Relaxed point defects in MgZn3TeS3 (Cm)

Each is one defect in a periodic cell, named by the atoms that it adds and removes. Nearby atoms may have rearranged, and its site needn't be the most stable one. Unless it was free, the lattice is the bulk crystal's, which may come from another functional.

One interstitial Te atom (Mg6S18Te7Zn18, charge -1, atomic moments summing to 0.7 μB), loosely relaxed in r2SCAN+rVV10:
49
Lattice="3.9415 -7.9915 5.571 -3.9415 -7.9915 -5.571 7.966 3.9958 -5.6282" pbc="T T T"
Zn 6.055 -6.248 -8.267
Zn 2.278 -5.931 -8.336
Zn 5.97 -1.818 -8.274
S 0.397 -6.191 -7.078
S 4.148 -6.034 -6.962
S 4.014 -2.095 -6.978
Te 6.488 -9.832 -6.72
Mg 7.598 -3.999 -5.895
Mg 3.975 -8.126 -5.692
Zn 0.255 -8.018 -5.652
Zn 4.016 -4.063 -5.691
Te 5.93 0.077 -4.414
Te 1.877 -3.989 -4.269
S 5.807 -3.977 -4.226
S 2.054 -8.025 -4.129
S 6.04 -12.021 -4.033
Te -1.748 -8.039 -3.984
Te 6.038 -7.837 -3.829
Zn 9.164 -1.818 -3.304
Zn 5.512 -2.046 -2.98
Zn 1.978 -6.109 -2.784
Zn 1.85 -1.824 -2.819
Zn 2.019 -9.866 -2.686
Zn 5.943 -10.19 -2.636
Zn 9.878 -5.919 -2.647
Zn 5.92 -5.621 -2.577
S 7.399 -1.969 -1.693
S 3.768 -1.903 -1.475
S 0.046 -10.125 -1.387
S 3.951 -10.018 -1.356
S 3.901 -5.99 -1.41
S 0.035 -5.879 -1.436
S 7.941 -5.678 -1.389
S -0.021 -1.838 -1.419
S 1.36 -13.677 -0.902
Mg 7.627 -7.884 -0.357
Zn 0.075 -3.856 -0.259
Mg 3.454 -12.238 -0.219
Zn 4.049 -7.983 -0.157
Zn 8.27 -3.695 -0.16
Mg 3.762 -3.945 -0.129
Mg 0.004 -15.818 0.005
Zn 0.177 -11.834 0.197
Te 1.881 -8.008 1.228
S 5.861 -7.955 1.331
S 1.808 -3.88 1.28
Te 6.085 -3.927 1.316
S 1.959 -11.834 1.733
Zn 6.344 -6.12 2.683

One interstitial Mg atom (Mg7S18Te6Zn18, charge +2), loosely relaxed in r2SCAN+rVV10:
49
Lattice="3.9415 -7.9915 5.571 -3.9415 -7.9915 -5.571 7.966 3.9958 -5.6282" pbc="T T T"
Zn 5.981 -6.216 -8.336
Zn 2.07 -5.756 -8.263
Zn 5.983 -1.87 -8.28
S 0.109 -6.061 -7.003
S 4.058 -5.916 -7.023
S 4.01 -2.07 -7.039
Mg 3.806 -7.984 -5.75
Zn 4.159 -3.968 -5.691
Zn 0.194 -7.936 -5.605
S 5.918 -11.965 -4.183
Te 6.047 -7.969 -4.228
Te 2.095 -4.008 -4.151
S 6.039 -3.889 -4.207
Mg 7.961 -2.012 -4.221
Te 5.987 0.057 -4.197
Te -1.867 -8.021 -4.079
S 1.991 -7.991 -4.128
Zn 5.966 -10.114 -2.761
Zn 2.08 -9.88 -2.781
Zn 9.905 -6.167 -2.796
Zn 6.012 -5.817 -2.79
Zn 2.008 -1.827 -2.78
Zn 2.052 -6.151 -2.704
Zn 5.727 -2.102 -2.621
S 7.979 -2.054 -1.577
S 0.072 -10.275 -1.543
S 4.046 -6.045 -1.479
S 7.983 -5.918 -1.507
S 0.007 -1.959 -1.507
S 0.193 -13.975 -1.372
S 4.015 -9.917 -1.449
S 0.04 -5.944 -1.302
S 3.888 -1.908 -1.348
Mg -0.232 -8.258 -0.384
Mg 3.811 -11.98 -0.151
Zn 4.171 -7.97 -0.165
Mg 7.693 -7.987 -0.236
Zn 8.107 -4.014 -0.167
Zn 0.098 -3.784 -0.209
Mg 3.753 -4.038 -0.137
Mg 11.758 -4 -0.099
Zn 0.214 -12.052 -0.016
Te 2.02 -8.009 1.328
Te 6.027 -4.011 1.334
S 5.905 -7.979 1.395
S 1.853 -4.104 1.43
S 1.998 -12.031 1.477
Zn 6.064 -6.142 2.809
Zn 2.248 -5.926 2.981

One interstitial Mg atom (Mg7S18Te6Zn18, charge +1, atomic moments summing to 0.5 μB), relaxed in r2SCAN+rVV10:
49
Lattice="3.9415 -7.9915 5.571 -3.9415 -7.9915 -5.571 7.966 3.9958 -5.6282" pbc="T T T"
Zn 5.993 -6.273 -8.326
Zn 2.107 -5.811 -8.297
Zn 5.99 -1.869 -8.246
S 0.151 -6.054 -7.013
S 4.065 -5.935 -7.015
S 3.993 -2.059 -7.035
Mg 3.801 -8.027 -5.779
Zn 4.186 -3.971 -5.698
Zn 0.162 -7.921 -5.594
S 5.915 -11.982 -4.18
Te 6.053 -7.98 -4.244
Te 2.098 -3.985 -4.166
S 6.049 -3.895 -4.231
Mg 7.963 -2.006 -4.15
Te 6.007 0.001 -4.184
S 1.985 -7.995 -4.142
Te -1.866 -8.034 -4.021
Zn 5.962 -10.12 -2.767
Zn 2.078 -9.894 -2.803
Zn 9.873 -6.125 -2.837
Zn 6.008 -5.804 -2.811
Zn 1.935 -1.794 -2.792
Zn 2.011 -6.14 -2.722
Zn 5.665 -2.172 -2.469
S 8.021 -2.074 -1.592
S 0.092 -10.301 -1.548
S 4.01 -9.92 -1.458
S 4.025 -6.031 -1.511
S 7.97 -5.92 -1.516
S -0.056 -1.888 -1.547
S 0.366 -13.993 -1.322
S 0.04 -5.931 -1.304
S 3.717 -1.877 -1.291
Mg -0.242 -8.254 -0.415
Mg 3.809 -11.983 -0.153
Mg 7.729 -7.979 -0.222
Zn 4.149 -7.949 -0.187
Zn 8.111 -4 -0.192
Zn 0.115 -3.741 -0.249
Mg 3.692 -4.033 -0.144
Mg 11.778 -3.992 -0.077
Zn 0.246 -12.064 -0.016
Te 2.005 -7.977 1.303
Te 6.013 -4.003 1.287
S 5.903 -7.959 1.359
S 1.831 -4.141 1.448
S 2.009 -12.031 1.496
Zn 6.132 -6.12 2.774
Zn 2.349 -5.908 3.09

One interstitial Zn atom (Mg6S18Te6Zn19, charge +2), relaxed in r2SCAN+rVV10:
49
Lattice="3.9415 -7.9915 5.571 -3.9415 -7.9915 -5.571 7.966 3.9958 -5.6282" pbc="T T T"
Zn 5.848 -6.004 -8.318
Zn 2.06 -5.837 -8.279
Zn 6.037 -1.846 -8.276
S 0.114 -6.066 -6.964
S 4.014 -5.889 -6.962
S 4.075 -2.07 -7.011
Mg 3.825 -7.977 -5.714
Mg 7.769 -3.969 -5.724
Zn 0.239 -8.011 -5.64
Zn 4.171 -3.95 -5.626
Te -1.87 -7.941 -4.157
Te 6.091 0.016 -4.155
S 5.947 -11.984 -4.135
S 2.002 -7.989 -4.117
Te 6.029 -7.994 -4.149
Te 2.097 -3.984 -4.118
S 5.964 -4.011 -4.134
Zn -0.025 -11.99 -2.811
Zn 9.782 -1.979 -2.756
Zn 6.034 -10.136 -2.694
Zn 2.19 -9.781 -2.705
Zn 2.062 -6.14 -2.706
Zn 9.984 -6.137 -2.726
Zn 6.01 -5.844 -2.707
Zn 5.973 -2.155 -2.75
Zn 2.047 -1.842 -2.705
S 0.073 -13.874 -1.412
S 0.093 -10.111 -1.409
S 4.078 -9.927 -1.387
S 4.04 -6.083 -1.422
S 0.086 -5.948 -1.416
S 8.011 -5.949 -1.446
S 7.929 -2.083 -1.406
S 0.07 -2.036 -1.411
S 4.035 -1.906 -1.433
Mg 3.761 -3.992 -0.259
Zn 0.05 -3.995 -0.192
Zn 8.271 -4.036 -0.206
Mg 3.835 -11.989 -0.103
Zn 4.182 -7.98 -0.07
Mg 7.803 -8.011 -0.137
Mg 11.729 -4.018 -0.134
Zn 0.21 -11.988 0.151
Te 2.064 -8.029 1.401
S 5.953 -8 1.441
Te 6.087 -3.993 1.358
S 2.031 -11.99 1.515
S 1.947 -3.994 1.516
Zn 6.109 -6.21 2.858

One interstitial Zn atom (Mg6S18Te6Zn19, charge +1, atomic moments summing to 0.6 μB), loosely relaxed in r2SCAN+rVV10:
49
Lattice="3.9415 -7.9915 5.571 -3.9415 -7.9915 -5.571 7.966 3.9958 -5.6282" pbc="T T T"
Zn 5.86 -6.119 -8.404
Zn 2.104 -5.854 -8.339
Zn 6.036 -1.858 -8.285
S 0.251 -6.073 -6.95
S 4.053 -5.921 -7.012
S 4.062 -2.082 -7.031
Mg 7.8 -4.022 -5.76
Mg 3.854 -7.992 -5.739
Zn 4.181 -3.98 -5.671
Zn 0.28 -8.019 -5.629
Te 6.084 -8.018 -4.198
S 5.973 -4.016 -4.179
Te 6.05 0.004 -4.233
S 5.897 -11.97 -4.149
Te -1.821 -7.978 -4.126
S 2.054 -8.019 -4.116
Te 2.122 -3.992 -4.129
Zn 9.572 -1.744 -2.872
Zn 6.009 -5.858 -2.757
Zn 5.919 -2.15 -2.799
Zn 6.001 -10.134 -2.7
Zn 2.147 -9.831 -2.68
Zn 2.066 -6.158 -2.721
Zn 9.965 -5.997 -2.702
Zn 2.025 -1.827 -2.717
Zn -0.357 -12.291 -2.439
S 4.055 -6.074 -1.452
S 7.97 -5.916 -1.453
S 4.015 -1.89 -1.453
S 0.169 -10.158 -1.368
S 4.07 -9.906 -1.364
S 0.078 -5.974 -1.447
S 7.829 -2.091 -1.415
S 0.051 -1.963 -1.441
S 0.553 -13.952 -1.109
Zn 0.037 -3.966 -0.294
Mg 3.77 -3.982 -0.258
Mg 7.76 -8.004 -0.185
Mg 3.853 -11.992 -0.104
Zn 4.174 -7.937 -0.056
Zn 8.09 -4.024 -0.113
Mg 11.736 -4.016 -0.076
Zn 0.359 -11.982 0.24
S 1.828 -3.891 1.212
S 5.964 -7.984 1.436
Te 2.059 -7.893 1.423
Te 5.944 -4.027 1.45
S 2.133 -11.912 1.625
Zn 6.23 -6.22 2.897

S in place of one Mg atom (Mg5S19Te6Zn18, charge +2), loosely relaxed in r2SCAN+rVV10:
48
Lattice="3.9415 -7.9915 5.571 -3.9415 -7.9915 -5.571 7.966 3.9958 -5.6282" pbc="T T T"
Zn 6.037 -6.133 -8.307
Zn 2.012 -5.864 -8.302
S 4.038 -5.957 -7.057
S 4.07 -2.033 -7.057
S 0.04 -6.085 -7.017
Zn 4.156 -3.996 -5.848
Zn 0.176 -7.989 -5.651
Mg 3.785 -7.974 -5.714
S 7.665 -4.064 -5.566
Te 6.047 -8.007 -4.218
Te 2.168 -3.975 -4.206
S 6.056 -4.026 -4.224
Te 5.999 0.006 -4.234
S 5.916 -12.001 -4.134
Te -1.88 -7.988 -4.12
S 1.961 -7.989 -4.126
Zn 2.045 -6.127 -2.761
Zn 6.011 -10.148 -2.743
Zn 2.073 -9.816 -2.712
Zn 9.877 -6.254 -2.733
Zn 6.037 -5.978 -2.663
Zn -1.877 -5.846 -2.672
Zn 5.981 -1.997 -2.651
Zn 1.982 -1.844 -2.747
Zn 9.863 -1.764 -2.735
S -0.032 -13.995 -1.481
S 4.02 -6.022 -1.473
S 0.143 -5.745 -1.452
S -0.02 -1.999 -1.496
S 3.976 -1.917 -1.461
S 0.113 -10.21 -1.413
S 4.033 -9.937 -1.441
S 7.978 -5.906 -1.407
S 7.949 -2.073 -1.433
Zn 4.119 -7.979 -0.24
Mg 3.744 -3.968 -0.156
Zn 0.189 -12.129 -0.059
Mg 3.833 -12.013 -0.149
Mg 7.659 -8.008 -0.136
Mg 11.705 -4.005 -0.135
Zn 0.146 -3.878 -0.079
Zn 8.069 -3.974 -0.038
Te 1.865 -8.002 1.328
S 1.98 -12.023 1.428
S 5.755 -7.981 1.416
S 1.916 -3.973 1.446
Te 5.942 -3.982 1.428
Zn 5.936 -6.143 2.86

S in place of one Mg atom (Mg5S19Te6Zn18, charge -2), loosely relaxed in r2SCAN+rVV10:
48
Lattice="3.9415 -7.9915 5.571 -3.9415 -7.9915 -5.571 7.966 3.9958 -5.6282" pbc="T T T"
Zn 5.669 -6.227 -8.417
Zn 1.921 -5.808 -8.247
S 3.906 -5.827 -6.98
S 4.137 -2.019 -6.985
S -0.017 -6.012 -6.926
Mg 3.873 -7.922 -5.746
Zn 0.205 -7.979 -5.597
Zn 4.317 -3.916 -5.574
S 2.052 -7.834 -4.188
Te 2.114 -3.913 -4.175
Te 6.009 0.057 -4.155
S 5.927 -11.954 -4.102
Te 2.082 -11.825 -4.063
Te -1.888 -8.016 -4.085
Te 6.003 -7.952 -4.062
S 6.089 -3.956 -4.144
Zn 9.89 -5.993 -2.887
Zn 9.937 -1.904 -2.793
Zn 6.108 -10.117 -2.651
Zn -1.848 -5.805 -2.669
Zn 5.966 -5.699 -2.697
Zn 5.976 -2.161 -2.747
Zn 2.003 -1.795 -2.701
Zn 2.268 -9.559 -2.621
Zn 1.974 -6.024 -2.642
S -0.378 -10.968 -1.829
S -0.026 -2.075 -1.499
S -0.016 -14.165 -1.388
S 4.017 -5.977 -1.374
S 0.038 -5.949 -1.413
S 7.981 -5.859 -1.418
S 7.972 -2.008 -1.425
S 4.001 -1.886 -1.405
S 4.214 -9.85 -1.333
S 0.602 -9.308 -1.091
Mg 7.74 -7.935 -0.157
Zn 0.052 -4.049 -0.217
Mg 3.76 -11.894 -0.094
Mg 11.714 -4.159 -0.103
Zn 8.061 -3.931 -0.062
Zn 0.034 -12.283 0.013
Zn 4.082 -7.896 0.046
Mg 3.761 -3.927 -0.049
Te 1.881 -7.886 1.305
S 1.777 -4.06 1.334
S 1.879 -11.978 1.428
S 5.934 -7.901 1.477
Zn 5.899 -6.058 2.903

S in place of one Mg atom (Mg5S19Te6Zn18, charge -4), loosely relaxed in r2SCAN+rVV10:
48
Lattice="3.9415 -7.9915 5.571 -3.9415 -7.9915 -5.571 7.966 3.9958 -5.6282" pbc="T T T"
Zn 2.058 -5.851 -8.394
Zn 6.249 -2.471 -7.388
S 4.024 -5.959 -7.162
S 0.096 -5.958 -7.054
S 3.853 -1.974 -7.138
Mg 3.778 -8.029 -5.911
Zn 4.163 -3.964 -5.797
Zn 0.071 -7.779 -5.542
S 6.359 -3.748 -5.495
Te 6.027 -7.875 -4.353
S 5.918 -11.972 -4.25
S 2.009 -7.991 -4.223
Te 2.185 -3.951 -4.204
Te 6.09 -0.051 -4.214
Te -1.946 -7.836 -3.958
Zn 6.621 -2.529 -3.51
Zn 5.923 -10.035 -2.912
Zn -1.808 -10.162 -2.782
Zn 1.988 -9.889 -2.788
Zn 2.169 -6.17 -2.751
Zn 1.98 -1.788 -2.651
Zn 5.966 -6.039 -2.515
S 5.29 -3.947 -2.469
S 0.322 -5.521 -1.594
S 8.2 -2.055 -1.632
S 0.142 -13.914 -1.473
S 0.115 -10.09 -1.519
S 4.004 -9.998 -1.531
S 8.072 -6.083 -1.409
S -0.039 -1.923 -1.447
S 3.928 -6.378 -1.272
S 3.734 -1.592 -1.26
Mg 3.922 -3.926 -0.483
Zn 8.105 -4.009 -0.32
Zn 0.3 -11.899 -0.15
Mg 11.781 -3.911 -0.161
Mg 3.815 -11.952 -0.093
Mg 7.735 -8.082 -0.102
Zn 0.266 -3.838 -0.102
Zn 3.924 -8.23 0.03
Te 1.748 -8.07 1.306
S 2.116 -3.982 1.324
Te 6.066 -3.998 1.26
S 1.973 -12.064 1.401
S 5.84 -8 1.411
Zn 1.975 -10.188 2.745
Zn 2.203 -5.926 2.667
Zn 6.012 -6.105 2.782

S in place of one Mg atom (Mg5S19Te6Zn18, charge +1, atomic moments summing to 0.7 μB), loosely relaxed in r2SCAN+rVV10:
48
Lattice="3.9415 -7.9915 5.571 -3.9415 -7.9915 -5.571 7.966 3.9958 -5.6282" pbc="T T T"
Zn 2.048 -5.849 -8.309
S 4.083 -5.919 -7.056
S 4.08 -2.027 -7.055
S 0.057 -6.075 -7.034
Zn 4.175 -3.97 -5.805
Zn 0.168 -7.978 -5.652
Mg 3.827 -7.945 -5.718
S 7.565 -4.15 -5.302
S 1.978 -7.986 -4.17
Te 6.087 -7.967 -4.228
Te 2.155 -3.975 -4.213
Te 6.016 0.012 -4.22
S 5.933 -11.983 -4.144
Te -1.897 -7.977 -4.132
S 5.935 -3.996 -3.994
Zn 6.027 -10.109 -2.767
Zn 2.059 -9.843 -2.779
Zn 2.001 -6.137 -2.77
Zn -1.878 -10.13 -2.701
Zn 9.902 -6.256 -2.74
Zn -1.867 -5.83 -2.686
Zn 1.98 -1.849 -2.742
Zn 9.873 -1.759 -2.745
Zn 5.987 -5.971 -2.622
Zn 5.975 -1.988 -2.626
S -0.021 -13.987 -1.487
S 0.143 -10.23 -1.523
S 4.028 -9.938 -1.48
S 0.122 -5.771 -1.501
S -0.007 -2.013 -1.48
S 3.964 -6.056 -1.447
S 7.984 -5.948 -1.418
S 7.965 -2.05 -1.418
S 3.963 -1.906 -1.445
Mg 3.829 -12 -0.166
Zn 4.068 -8.011 -0.217
Mg 3.74 -3.977 -0.158
Mg 11.715 -4 -0.155
Zn 0.205 -12.065 -0.128
Mg 7.673 -8.017 -0.115
Zn 8.104 -4 -0.089
Zn 0.144 -3.942 -0.128
S 1.975 -12.01 1.4
Te 1.844 -8.01 1.408
S 5.747 -7.99 1.411
S 1.905 -3.976 1.424
Te 5.988 -4.014 1.361
Zn 5.939 -6.14 2.848

S in place of one Mg atom (Mg5S19Te6Zn18, charge -1, atomic moments summing to 0.7 μB), loosely relaxed in r2SCAN+rVV10:
48
Lattice="3.9415 -7.9915 5.571 -3.9415 -7.9915 -5.571 7.966 3.9958 -5.6282" pbc="T T T"
Zn 5.73 -6.221 -8.367
Zn 1.938 -5.841 -8.249
S -0.027 -6.026 -6.954
S 3.929 -5.851 -6.986
S 4.133 -2.036 -6.987
Mg 3.878 -7.947 -5.769
Zn 0.189 -7.98 -5.622
Zn 4.338 -3.94 -5.594
S 2.047 -7.808 -4.221
S 6.108 -3.992 -4.159
Te 2.138 -3.889 -4.196
Te 6.014 0.031 -4.154
S 5.926 -11.98 -4.094
Te 2.059 -11.807 -4.053
Te -1.894 -8.023 -4.093
Te 5.993 -7.984 -4.055
Zn 9.871 -6.1 -2.819
Zn 5.946 -2.197 -2.769
Zn 9.812 -1.925 -2.833
Zn 2.294 -9.527 -2.681
Zn 2.019 -5.986 -2.684
Zn 5.976 -5.723 -2.698
Zn 1.998 -1.789 -2.702
Zn 6.092 -10.155 -2.646
Zn -1.815 -5.861 -2.612
S -0.288 -10.79 -1.595
S -0.03 -2.031 -1.489
S -0.089 -14.098 -1.45
S 4.02 -5.99 -1.382
S 0.118 -5.858 -1.398
S 7.973 -5.883 -1.399
S 7.934 -2.056 -1.431
S 3.992 -1.89 -1.416
S 4.16 -9.881 -1.341
S 0.518 -8.948 -1.251
Zn 0.082 -3.974 -0.162
Mg 3.787 -11.945 -0.093
Mg 7.728 -7.962 -0.138
Mg 11.699 -4.09 -0.114
Mg 3.767 -3.931 -0.078
Zn 4.08 -7.919 -0.013
Zn 8.063 -3.963 -0.033
Zn 0.076 -12.335 0.107
Te 1.847 -8.031 1.258
S 1.832 -4.046 1.393
S 1.926 -12.032 1.459
S 5.884 -7.9 1.468
Zn 5.883 -6.054 2.891

S in place of one Mg atom (Mg5S19Te6Zn18, charge -3, atomic moments summing to 0.7 μB), loosely relaxed in r2SCAN+rVV10:
48
Lattice="3.9415 -7.9915 5.571 -3.9415 -7.9915 -5.571 7.966 3.9958 -5.6282" pbc="T T T"
Zn 2.058 -5.857 -8.377
Zn 6.167 -2.464 -7.398
S 4.039 -5.97 -7.161
S 0.08 -5.98 -7.074
S 3.838 -1.993 -7.095
Mg 3.79 -8.004 -5.862
Zn 4.126 -4.003 -5.811
Zn 0.072 -7.819 -5.567
S 6.351 -3.759 -5.381
Te 6.049 -7.885 -4.327
S 5.937 -11.979 -4.231
S 1.991 -7.993 -4.22
Te 2.122 -3.971 -4.22
Te 6.108 -0.057 -4.205
Te -1.934 -7.856 -3.966
Zn 6.777 -2.429 -3.384
Zn 5.911 -10.049 -2.897
Zn -1.798 -10.18 -2.795
Zn 1.968 -9.884 -2.787
Zn 2.123 -6.175 -2.763
S 5.294 -3.954 -2.738
Zn 1.972 -1.805 -2.681
Zn 6.01 -6.052 -2.506
S 8.249 -2.043 -1.564
S 0.155 -13.882 -1.471
S 0.101 -10.051 -1.499
S 3.986 -9.977 -1.532
S 0.277 -5.636 -1.519
S 8.075 -6.065 -1.395
S -0.024 -1.933 -1.447
S 3.93 -6.315 -1.31
S 3.762 -1.64 -1.308
Mg 3.879 -3.932 -0.51
Zn 8.144 -4.013 -0.27
Mg 11.787 -3.899 -0.172
Mg 3.771 -11.958 -0.125
Zn 0.308 -11.868 -0.134
Mg 7.739 -8.073 -0.087
Zn 0.256 -3.85 -0.117
Zn 3.934 -8.185 0.009
Te 6.04 -3.972 1.213
Te 1.767 -8.057 1.302
S 2.107 -3.993 1.314
S 1.972 -12.059 1.42
S 5.834 -7.997 1.403
Zn 1.99 -10.178 2.743
Zn 6.003 -6.088 2.747
Zn 2.231 -5.924 2.668

S in place of one Zn atom (Mg6S19Te6Zn17, charge +2), loosely relaxed in r2SCAN+rVV10:
48
Lattice="3.9415 -7.9915 5.571 -3.9415 -7.9915 -5.571 7.966 3.9958 -5.6282" pbc="T T T"
Zn 5.988 -1.8 -8.376
Zn 5.996 -6.151 -8.329
Zn 1.956 -5.869 -8.338
S 3.938 -6.134 -7.091
S 3.968 -1.835 -7.135
S 0.032 -6.116 -7.025
Mg 7.767 -3.955 -5.886
Mg 3.789 -8.125 -5.695
Zn 0.14 -7.969 -5.591
S 4.265 -4.031 -5.508
S 5.928 -12.005 -4.157
Te 6.075 -7.959 -4.242
Te 2.181 -4.004 -4.176
Te 6.047 -0.029 -4.241
Te -1.96 -7.983 -4.116
S 1.957 -8.013 -4.132
S 5.853 -4.002 -4.133
Zn 5.941 -10.118 -2.791
Zn 9.955 -1.845 -2.768
Zn 1.983 -9.859 -2.713
Zn 2.061 -6.259 -2.665
Zn 2.049 -1.73 -2.662
Zn 5.974 -5.982 -2.623
Zn 5.945 -2.003 -2.609
S 4.007 -9.886 -1.473
S 0.054 -5.857 -1.499
S 7.999 -5.876 -1.496
S 0.056 -2.086 -1.487
S 7.964 -2.123 -1.49
S 0.01 -13.923 -1.412
S 0.009 -10.063 -1.429
S 4.002 -6.056 -1.405
S 3.983 -1.921 -1.388
Mg 3.792 -11.988 -0.303
Mg 11.696 -4.016 -0.205
Zn 0.223 -11.986 -0.096
Zn 4.073 -8.016 -0.07
Mg 7.709 -7.871 -0.146
Zn 0.196 -3.973 -0.094
Mg 3.776 -3.995 -0.09
Zn 8.086 -3.998 -0.096
S 2.044 -11.967 1.382
Te 1.951 -7.965 1.386
S 5.87 -7.985 1.422
Te 6.015 -4.006 1.415
S 1.922 -3.993 1.456
Zn 1.996 -10.122 2.807
Zn 5.898 -6.147 2.866

S in place of one Zn atom (Mg6S19Te6Zn17, charge +1, atomic moments summing to 0.7 μB), loosely relaxed in r2SCAN+rVV10:
48
Lattice="3.9415 -7.9915 5.571 -3.9415 -7.9915 -5.571 7.966 3.9958 -5.6282" pbc="T T T"
Zn 5.952 -6.166 -8.356
Zn 1.973 -5.879 -8.419
Zn 5.953 -1.801 -8.389
S 3.919 -6.124 -7.213
S 3.962 -1.877 -7.203
S 0.062 -6.093 -7.042
Mg 3.781 -8.022 -5.763
Mg 7.71 -3.974 -5.83
Zn 0.149 -7.948 -5.605
S 4.321 -4.115 -5.228
Te 6.048 -7.926 -4.273
Te 5.998 -0.05 -4.291
S 5.92 -11.989 -4.201
Te -1.944 -7.984 -4.142
S 1.971 -7.995 -4.146
Te 2.158 -4.007 -4.069
S 5.943 -3.989 -3.921
Zn 5.959 -10.101 -2.835
Zn 9.959 -6.147 -2.807
Zn 9.951 -1.839 -2.772
Zn 1.979 -9.841 -2.723
Zn 2.046 -1.73 -2.654
Zn 2.031 -6.262 -2.64
Zn 6.005 -5.994 -2.598
Zn 5.975 -1.967 -2.608
S -0.01 -10.043 -1.453
S 4.011 -9.888 -1.486
S 0.016 -5.901 -1.475
S 8.019 -5.91 -1.457
S 0.048 -2.08 -1.469
S 7.982 -2.089 -1.464
S 0.022 -13.908 -1.431
S 4.002 -6.083 -1.394
S 3.998 -1.898 -1.384
Mg 3.846 -11.981 -0.288
Mg 7.678 -7.967 -0.206
Mg 11.705 -3.998 -0.21
Zn 0.206 -11.964 -0.104
Zn 4.066 -8.03 -0.06
Zn 0.17 -3.999 -0.094
Mg 3.783 -3.995 -0.127
Zn 8.078 -3.994 -0.106
S 2.05 -11.962 1.357
Te 1.942 -7.978 1.396
S 5.87 -7.981 1.426
S 1.932 -4.012 1.415
Te 6 -3.991 1.404
Zn 5.928 -6.133 2.86

Te in place of one Mg atom (Mg5S18Te7Zn18, charge +2), loosely relaxed in r2SCAN+rVV10:
48
Lattice="3.9415 -7.9915 5.571 -3.9415 -7.9915 -5.571 7.966 3.9958 -5.6282" pbc="T T T"
Zn 6.002 -6.149 -8.333
Zn 2.031 -5.849 -8.296
Zn 6.012 -1.829 -8.323
S 0.046 -6.085 -7.02
S 4.054 -5.926 -7.028
S 4.069 -2.049 -7.012
Te 7.575 -4.002 -5.885
Zn 0.178 -7.978 -5.651
Mg 3.808 -7.98 -5.731
Zn 4.087 -3.995 -5.731
Te 6.047 -7.998 -4.194
Te 2.059 -3.966 -4.185
Te 6.016 0 -4.179
S 5.946 -11.994 -4.131
Te -1.873 -7.98 -4.101
S 1.975 -7.997 -4.143
S 5.811 -3.996 -4.006
Zn 2.137 -9.871 -2.805
Zn 2.13 -6.127 -2.81
Zn 6.031 -10.145 -2.738
Zn 9.875 -6.237 -2.733
Zn 6.013 -5.941 -2.655
Zn 1.993 -1.834 -2.728
Zn 9.87 -1.758 -2.73
Zn 5.965 -2.055 -2.626
S -0.018 -13.993 -1.479
S 0.146 -10.284 -1.487
S 4.039 -9.945 -1.459
S 0.161 -5.701 -1.483
S -0.021 -1.997 -1.482
S 4.008 -6.054 -1.435
S 7.987 -5.925 -1.424
S 7.97 -2.077 -1.433
S 3.959 -1.898 -1.431
Mg 3.787 -12.015 -0.179
Zn 4.143 -8.01 -0.209
Mg 3.767 -3.967 -0.162
Mg 7.7 -7.996 -0.122
Zn 8.122 -3.995 -0.072
Mg 11.725 -3.998 -0.128
Zn 0.17 -12.166 -0.028
Zn 0.135 -3.825 -0.024
Te 1.935 -7.987 1.335
S 1.965 -12.012 1.431
S 5.799 -7.989 1.421
S 1.935 -3.975 1.436
Te 6 -4.023 1.369
Zn 5.947 -6.145 2.851

Te in place of one Mg atom (Mg5S18Te7Zn18, charge +1, atomic moments summing to 0.6 μB), loosely relaxed in r2SCAN+rVV10:
48
Lattice="3.9415 -7.9915 5.571 -3.9415 -7.9915 -5.571 7.966 3.9958 -5.6282" pbc="T T T"
Zn 5.972 -6.192 -8.369
Zn 5.974 -1.825 -8.371
Zn 2.031 -5.85 -8.305
S 0.055 -6.078 -7.017
S 4.04 -5.93 -7.032
S 4.043 -2.05 -7.031
Te 7.369 -3.996 -6.023
Zn 0.178 -7.982 -5.652
Mg 3.816 -7.981 -5.728
Zn 4.09 -3.991 -5.723
Te 6.037 -7.971 -4.186
Te 2.043 -3.975 -4.18
Te 6.025 -0.007 -4.18
S 5.95 -11.988 -4.139
Te -1.892 -8 -4.135
S 1.978 -7.989 -4.144
S 5.768 -3.986 -3.983
Zn 2.126 -9.853 -2.784
Zn 9.94 -6.152 -2.754
Zn 2.13 -6.131 -2.779
Zn 5.996 -10.128 -2.743
Zn 9.926 -1.852 -2.75
Zn 2.007 -1.839 -2.718
Zn 6.03 -5.903 -2.637
Zn 5.982 -2.069 -2.623
S 0.095 -10.261 -1.545
S 0.101 -5.725 -1.54
S 0.023 -13.95 -1.434
S 4.033 -9.919 -1.437
S 4.023 -6.074 -1.417
S 8.016 -5.934 -1.416
S 7.989 -2.066 -1.424
S 0.026 -2.039 -1.438
S 3.978 -1.913 -1.415
Mg 3.771 -11.998 -0.175
Mg 3.778 -3.991 -0.154
Mg 11.72 -3.999 -0.161
Zn 4.123 -8.005 -0.093
Mg 7.731 -7.999 -0.136
Zn 8.118 -3.996 -0.083
Zn 0.161 -12.091 -0.035
Zn 0.152 -3.892 -0.031
S 1.95 -11.974 1.429
Te 2.036 -7.994 1.421
S 5.884 -7.991 1.437
S 1.942 -4.03 1.43
Te 6.007 -4.011 1.379
Zn 5.946 -6.144 2.853
